Relaxed surfaces of Ni2GaSi (P-6m2)

Miller indices refer to the conventional cell with roughly a = 4.9 Å, c = 7.6 Å. A slab's termination, or an adsorbate's site, needn't be the most stable one. Unless it was free, the lattice is the bulk crystal's, which may come from another functional.

A (0001) slab (6 Ga, 12 Ni and 6 Si atoms), relaxed in RPBE with the first 12 atoms held:
24
Lattice="5.0038 0 0 -2.5019 4.3334 0 0 0 27.487" pbc="T T F"
Ga 0 0 5.57
Ni -1.249 2.168 5.901
Ni 1.249 2.168 5.901
Ni 0 4.331 5.901
Si 2.502 1.444 7.671
Si 0 2.889 7.683
Ni 2.502 0.012 9.542
Ni 1.262 2.161 9.542
Ni 3.742 2.161 9.542
Ga 0 0 9.602
Si 2.502 1.444 11.53
Ga 0 2.889 11.53
Ga 0 0 13.461
Ni 2.502 0.011 13.527
Ni 1.26 2.161 13.527
Ni 3.743 2.161 13.527
Si 2.502 1.444 15.387
Si 0 2.889 15.39
Ni 2.502 0.007 17.242
Ni 1.257 2.163 17.242
Ni 3.746 2.163 17.242
Ga 0 0 17.423
Si 2.502 1.444 19.201
Ga 0 2.889 19.365

A (0001) slab with H added as an adsorbate (18 Ga, 1 H, 36 Ni and 18 Si atoms), relaxed in RPBE with the first 36 atoms held:
73
Lattice="0 8.6668 0 -7.5057 4.3334 0 0 0 27.487" pbc="T T F"
Ga -5.004 2.889 5.624
Ga 0 2.889 5.624
Ga -2.502 7.222 5.624
Si -2.502 1.444 5.787
Si -5.004 5.778 5.787
Si 0 5.778 5.787
Ga 0 0 7.566
Ga -2.502 4.333 7.566
Ga -5.004 8.667 7.566
Ni -3.746 2.163 7.746
Ni -1.257 2.163 7.746
Ni -5.004 4.341 7.746
Ni 0 4.341 7.746
Ni -6.248 6.496 7.746
Ni -3.759 6.496 7.746
Ni -1.244 6.496 7.746
Ni -2.502 8.674 7.746
Ni -6.261 10.83 7.746
Si -2.502 1.444 9.599
Si -5.004 2.889 9.599
Si 0 2.889 9.599
Si -5.004 5.778 9.599
Si 0 5.778 9.599
Si -2.502 7.222 9.599
Ga 0 0 11.53
Ni -3.742 2.161 11.47
Ni -1.262 2.161 11.47
Ni -5.004 4.346 11.47
Ga -2.502 4.333 11.53
Ni 0 4.346 11.47
Ni -6.244 6.494 11.47
Ni -3.763 6.494 11.47
Ni -1.24 6.494 11.47
Ga -5.004 8.667 11.53
Ni -2.502 8.679 11.47
Ni -6.265 10.827 11.47
Si -2.5 1.444 13.463
Ga -5.004 2.889 13.463
Ga 0 2.889 13.473
Si -5.004 5.78 13.463
Si -0.001 5.777 13.463
Ga -2.502 7.222 13.473
Ga -0.004 0.002 15.422
Ni -3.743 2.161 15.449
Ni -5.004 4.345 15.449
Ga -2.498 4.336 15.422
Ga -5.004 8.663 15.422
Ni -6.265 10.828 15.449
Ni -1.266 2.163 15.469
Ni -6.244 6.489 15.469
Ni -3.764 6.489 15.469
Ni -1.236 6.496 15.469
Ni -7.502 8.682 15.469
Ni -2.506 8.682 15.469
Si -2.532 1.462 17.336
Si -5.004 2.889 17.305
Si 0 2.889 17.316
Si -5.004 5.743 17.336
Si -2.502 7.222 17.316
Si -7.475 10.129 17.336
Ni -1.258 2.179 19.093
Ni -6.261 6.488 19.093
Ni -3.746 6.488 19.093
Ni -1.244 6.512 19.093
Ni -7.492 8.667 19.093
Ni -2.516 8.667 19.093
Ni -3.764 2.173 19.156
Ni -5.004 4.32 19.156
Ni -6.243 10.84 19.156
Ga -0.023 0.014 19.422
Ga -2.479 4.347 19.422
Ga -5.004 8.64 19.422
H -5.004 2.889 20.113

A (0001) slab with H added as an adsorbate (18 Ga, 1 H, 36 Ni and 18 Si atoms), relaxed in RPBE with the first 36 atoms held:
73
Lattice="0 8.6668 0 -7.5057 4.3334 0 0 0 27.487" pbc="T T F"
Ga 0 0 5.57
Ga -2.502 4.333 5.57
Ga -5.004 8.667 5.57
Ni -3.755 2.168 5.901
Ni -1.249 2.168 5.901
Ni -5.004 4.331 5.901
Ni 0 4.331 5.901
Ni -6.257 6.501 5.901
Ni -3.751 6.501 5.901
Ni -1.253 6.501 5.901
Ni -2.502 8.664 5.901
Ni -6.253 10.835 5.901
Si -2.502 1.444 7.671
Si -5.004 2.889 7.683
Si 0 2.889 7.683
Si -5.004 5.778 7.671
Si 0 5.778 7.671
Si -2.502 7.222 7.683
Ni -3.742 2.161 9.542
Ni -1.262 2.161 9.542
Ni -5.004 4.346 9.542
Ni 0 4.346 9.542
Ni -6.244 6.494 9.542
Ni -3.763 6.494 9.542
Ni -1.24 6.494 9.542
Ni -2.502 8.679 9.542
Ni -6.265 10.827 9.542
Ga 0 0 9.602
Ga -2.502 4.333 9.602
Ga -5.004 8.667 9.602
Si -2.502 1.444 11.53
Ga -5.004 2.889 11.53
Ga 0 2.889 11.53
Si -5.004 5.778 11.53
Si 0 5.778 11.53
Ga -2.502 7.222 11.53
Ni -3.743 2.175 13.521
Ni -1.249 2.154 13.522
Ga -2.498 4.331 13.461
Ni -6.239 6.491 13.55
Ni -3.769 6.491 13.55
Ni -1.253 6.488 13.522
Ni -7.493 8.671 13.521
Ga -5.004 8.671 13.461
Ni -2.514 8.671 13.521
Ga -0.004 8.665 13.461
Ni -6.265 10.842 13.521
Ni -5.004 4.352 13.55
Si -2.502 1.445 15.351
Si -5.004 2.941 15.408
Si 0 5.778 15.351
Si -7.461 7.197 15.407
Si -2.547 7.197 15.407
Si -5.004 5.778 15.461
Ni -1.283 2.179 17.192
Ni -0.026 4.356 17.193
Ni -1.219 6.513 17.192
Ni -2.475 8.689 17.193
Ni -6.26 10.8 17.193
Ni -3.747 10.8 17.193
Ga -7.5 4.337 17.409
Ni -5.004 4.318 17.376
Ga -2.508 4.337 17.409
Ni -6.269 6.508 17.375
Ni -3.739 6.508 17.375
Ga -5.004 8.66 17.409
Si -2.502 1.445 19.202
Si -5.004 5.777 19.17
Si 0 5.779 19.202
Ga -0.194 3.001 19.331
Ga -2.308 7.335 19.331
Ga -5.004 11.332 19.332
H -5.004 5.778 20.674

A (0001) slab with Cl added as an adsorbate (1 Cl, 18 Ga, 36 Ni and 18 Si atoms), relaxed in RPBE with the first 36 atoms held:
73
Lattice="0 8.6668 0 -7.5057 4.3334 0 0 0 27.487" pbc="T T F"
Ga 0 0 5.57
Ga -2.502 4.333 5.57
Ga -5.004 8.667 5.57
Ni -3.755 2.168 5.901
Ni -1.249 2.168 5.901
Ni -5.004 4.331 5.901
Ni 0 4.331 5.901
Ni -6.257 6.501 5.901
Ni -3.751 6.501 5.901
Ni -1.253 6.501 5.901
Ni -2.502 8.664 5.901
Ni -6.253 10.835 5.901
Si -2.502 1.444 7.671
Si -5.004 2.889 7.683
Si 0 2.889 7.683
Si -5.004 5.778 7.671
Si 0 5.778 7.671
Si -2.502 7.222 7.683
Ni -3.742 2.161 9.542
Ni -1.262 2.161 9.542
Ni -5.004 4.346 9.542
Ni 0 4.346 9.542
Ni -6.244 6.494 9.542
Ni -3.763 6.494 9.542
Ni -1.24 6.494 9.542
Ni -2.502 8.679 9.542
Ni -6.265 10.827 9.542
Ga 0 0 9.602
Ga -2.502 4.333 9.602
Ga -5.004 8.667 9.602
Si -2.502 1.444 11.53
Ga -5.004 2.889 11.53
Ga 0 2.889 11.53
Si -5.004 5.778 11.53
Si 0 5.778 11.53
Ga -2.502 7.222 11.53
Ni -3.727 2.168 13.516
Ga -2.506 4.336 13.46
Ni -5.018 4.354 13.516
Ni -3.778 6.502 13.517
Ni -1.24 6.477 13.515
Ga -4.999 8.669 13.462
Ni -2.487 8.687 13.516
Ga 0 8.661 13.462
Ni -6.265 10.81 13.516
Ni -1.248 2.168 13.555
Ni 0 4.33 13.557
Ni -6.258 6.501 13.556
Si -5.003 2.889 15.339
Si -2.498 7.221 15.339
Si -2.444 1.477 15.402
Si -0.002 5.713 15.403
Si -5.061 5.808 15.403
Si -0.001 2.888 15.489
Ni -4.979 4.323 17.179
Ni -3.733 6.483 17.174
Ni -1.246 6.525 17.181
Ni -2.526 8.657 17.175
Ni -3.773 10.816 17.177
Ni -6.259 10.858 17.175
Ga 0 0.005 17.427
Ni -1.278 2.15 17.412
Ga -2.497 4.33 17.43
Ni 0 4.363 17.41
Ni -6.228 6.484 17.411
Ga -5.008 8.663 17.426
Si -4.795 5.659 19.155
Si -2.71 9.99 19.155
Si -7.502 10.349 19.157
Ga -7.505 7.223 19.39
Ga -2.505 7.222 19.359
Ga -5.005 11.555 19.359
Cl 0 2.883 21.579

A (0001) slab with Cl added as an adsorbate (1 Cl, 18 Ga, 36 Ni and 18 Si atoms), relaxed in RPBE with the first 36 atoms held:
73
Lattice="0 8.6668 0 -7.5057 4.3334 0 0 0 27.487" pbc="T T F"
Ga 0 0 5.57
Ga -2.502 4.333 5.57
Ga -5.004 8.667 5.57
Ni -3.755 2.168 5.901
Ni -1.249 2.168 5.901
Ni -5.004 4.331 5.901
Ni 0 4.331 5.901
Ni -6.257 6.501 5.901
Ni -3.751 6.501 5.901
Ni -1.253 6.501 5.901
Ni -2.502 8.664 5.901
Ni -6.253 10.835 5.901
Si -2.502 1.444 7.671
Si -5.004 2.889 7.683
Si 0 2.889 7.683
Si -5.004 5.778 7.671
Si 0 5.778 7.671
Si -2.502 7.222 7.683
Ni -3.742 2.161 9.542
Ni -1.262 2.161 9.542
Ni -5.004 4.346 9.542
Ni 0 4.346 9.542
Ni -6.244 6.494 9.542
Ni -3.763 6.494 9.542
Ni -1.24 6.494 9.542
Ni -2.502 8.679 9.542
Ni -6.265 10.827 9.542
Ga 0 0 9.602
Ga -2.502 4.333 9.602
Ga -5.004 8.667 9.602
Si -2.502 1.444 11.53
Ga -5.004 2.889 11.53
Ga 0 2.889 11.53
Si -5.004 5.778 11.53
Si 0 5.778 11.53
Ga -2.502 7.222 11.53
Ni -3.742 2.161 13.536
Ni -1.256 2.159 13.539
Ni -5.002 4.343 13.542
Ga -2.5 4.332 13.478
Ni -6.242 6.493 13.495
Ni -3.76 6.494 13.542
Ni -1.24 6.494 13.536
Ni -7.502 8.675 13.539
Ga -5 8.667 13.451
Ni -2.499 8.678 13.51
Ni -6.264 10.826 13.51
Ga -7.504 12.997 13.451
Si -5.059 5.81 15.384
Si -7.458 7.195 15.392
Si -2.512 7.291 15.393
Si -2.487 10.046 15.391
Si -7.442 10.13 15.391
Si -5.068 11.53 15.393
Ni -3.742 2.175 17.154
Ni -1.246 2.154 17.221
Ni -5.036 4.347 17.214
Ni -3.781 6.522 17.214
Ni -1.253 6.486 17.154
Ni -7.492 8.669 17.221
Ga -2.508 4.337 17.253
Ni -6.247 6.495 17.307
Ni -2.504 8.673 17.379
Ni -6.261 10.832 17.379
Ga -0.007 0.005 17.457
Ga -5.012 8.671 17.457
Si -2.571 1.53 19.213
Si -4.666 5.583 19.216
Si -0.109 5.795 19.213
Ga -4.806 2.915 19.36
Ga -0.503 3.179 19.391
Ga -2.426 7.038 19.36
Cl -6.084 6.402 20.78

A (0001) slab with Cl added as an adsorbate (1 Cl, 18 Ga, 36 Ni and 18 Si atoms), relaxed in RPBE with the first 36 atoms held:
73
Lattice="0 8.6668 0 -7.5057 4.3334 0 0 0 27.487" pbc="T T F"
Ga -5.004 2.889 5.624
Ga 0 2.889 5.624
Ga -2.502 7.222 5.624
Si -2.502 1.444 5.787
Si -5.004 5.778 5.787
Si 0 5.778 5.787
Ga 0 0 7.566
Ga -2.502 4.333 7.566
Ga -5.004 8.667 7.566
Ni -3.746 2.163 7.746
Ni -1.257 2.163 7.746
Ni -5.004 4.341 7.746
Ni 0 4.341 7.746
Ni -6.248 6.496 7.746
Ni -3.759 6.496 7.746
Ni -1.244 6.496 7.746
Ni -2.502 8.674 7.746
Ni -6.261 10.83 7.746
Si -2.502 1.444 9.599
Si -5.004 2.889 9.599
Si 0 2.889 9.599
Si -5.004 5.778 9.599
Si 0 5.778 9.599
Si -2.502 7.222 9.599
Ga 0 0 11.53
Ni -3.742 2.161 11.47
Ni -1.262 2.161 11.47
Ni -5.004 4.346 11.47
Ga -2.502 4.333 11.53
Ni 0 4.346 11.47
Ni -6.244 6.494 11.47
Ni -3.763 6.494 11.47
Ni -1.24 6.494 11.47
Ga -5.004 8.667 11.53
Ni -2.502 8.679 11.47
Ni -6.265 10.827 11.47
Si -2.499 1.446 13.461
Ga -5.004 2.889 13.477
Ga 0 2.889 13.461
Si -5.007 5.78 13.461
Si 0 5.775 13.461
Ga -2.502 7.222 13.477
Ni -1.257 2.163 15.447
Ga -2.508 4.337 15.418
Ni 0 4.341 15.447
Ni -6.248 6.496 15.447
Ga -4.998 8.67 15.418
Ga 0 8.66 15.418
Ni -3.731 2.169 15.477
Ni -5.017 4.351 15.477
Ni -3.775 6.503 15.477
Ni -1.242 6.48 15.477
Ni -2.489 8.684 15.477
Ni -6.264 10.813 15.477
Si -2.454 1.472 17.348
Si -5.004 2.889 17.318
Si 0 2.889 17.32
Si 0 5.722 17.348
Si -5.052 5.806 17.348
Si -2.502 7.222 17.318
Ni -3.747 2.186 19.095
Ni -5.024 4.329 19.095
Ni -3.759 6.52 19.095
Ni -1.265 6.485 19.095
Ni -2.482 8.662 19.095
Ni -6.241 10.819 19.095
Ni -1.248 2.168 19.156
Ni 0 4.33 19.156
Ni -6.257 6.502 19.156
Ga -2.553 4.363 19.375
Ga 0 8.608 19.375
Ga -4.953 8.696 19.375
Cl 0 2.889 21.099

A (0001) slab (18 Ga, 36 Ni and 18 Si atoms), relaxed in RPBE with the first 36 atoms held:
72
Lattice="0 8.6668 0 -7.5057 4.3334 0 0 0 27.487" pbc="T T F"
Ga 0 0 5.57
Ga -2.502 4.333 5.57
Ga -5.004 8.667 5.57
Ni -3.755 2.168 5.901
Ni -1.249 2.168 5.901
Ni -5.004 4.331 5.901
Ni 0 4.331 5.901
Ni -6.257 6.501 5.901
Ni -3.751 6.501 5.901
Ni -1.253 6.501 5.901
Ni -2.502 8.664 5.901
Ni -6.253 10.835 5.901
Si -2.502 1.444 7.671
Si -5.004 2.889 7.683
Si 0 2.889 7.683
Si -5.004 5.778 7.671
Si 0 5.778 7.671
Si -2.502 7.222 7.683
Ni -3.742 2.161 9.542
Ni -1.262 2.161 9.542
Ni -5.004 4.346 9.542
Ni 0 4.346 9.542
Ni -6.244 6.494 9.542
Ni -3.763 6.494 9.542
Ni -1.24 6.494 9.542
Ni -2.502 8.679 9.542
Ni -6.265 10.827 9.542
Ga 0 0 9.602
Ga -2.502 4.333 9.602
Ga -5.004 8.667 9.602
Si -2.502 1.444 11.53
Ga -5.004 2.889 11.53
Ga 0 2.889 11.53
Si -5.004 5.778 11.53
Si 0 5.778 11.53
Ga -2.502 7.222 11.53
Ni -3.742 2.162 13.532
Ni -1.258 2.162 13.527
Ni -5.004 4.345 13.528
Ga -2.503 4.334 13.459
Ni 0 4.342 13.533
Ni -6.247 6.495 13.532
Ni -3.762 6.495 13.532
Ni -1.24 6.493 13.527
Ga -5.002 8.667 13.468
Ni -2.5 8.678 13.532
Ni -6.264 10.827 13.532
Ga -7.505 12.999 13.46
Si -2.493 1.449 15.395
Si -5.003 2.894 15.395
Si -0.005 2.885 15.403
Si -5.004 5.772 15.395
Si -0.005 5.78 15.396
Si -2.494 7.218 15.395
Ni -3.753 6.491 17.243
Ni -2.507 8.672 17.243
Ni -6.261 10.837 17.245
Ni -3.75 10.825 17.244
Ni -1.259 2.161 17.268
Ni -4.996 4.34 17.254
Ni -6.245 6.495 17.256
Ni -1.24 6.502 17.257
Ni -7.504 8.676 17.255
Ga -7.505 4.336 17.442
Ga -2.498 4.332 17.444
Ga -5.004 8.666 17.424
Si -4.982 5.777 19.21
Si -7.494 10.127 19.212
Si -2.528 10.095 19.21
Ga -7.499 7.226 19.377
Ga -2.505 7.223 19.375
Ga -5.004 11.554 19.375
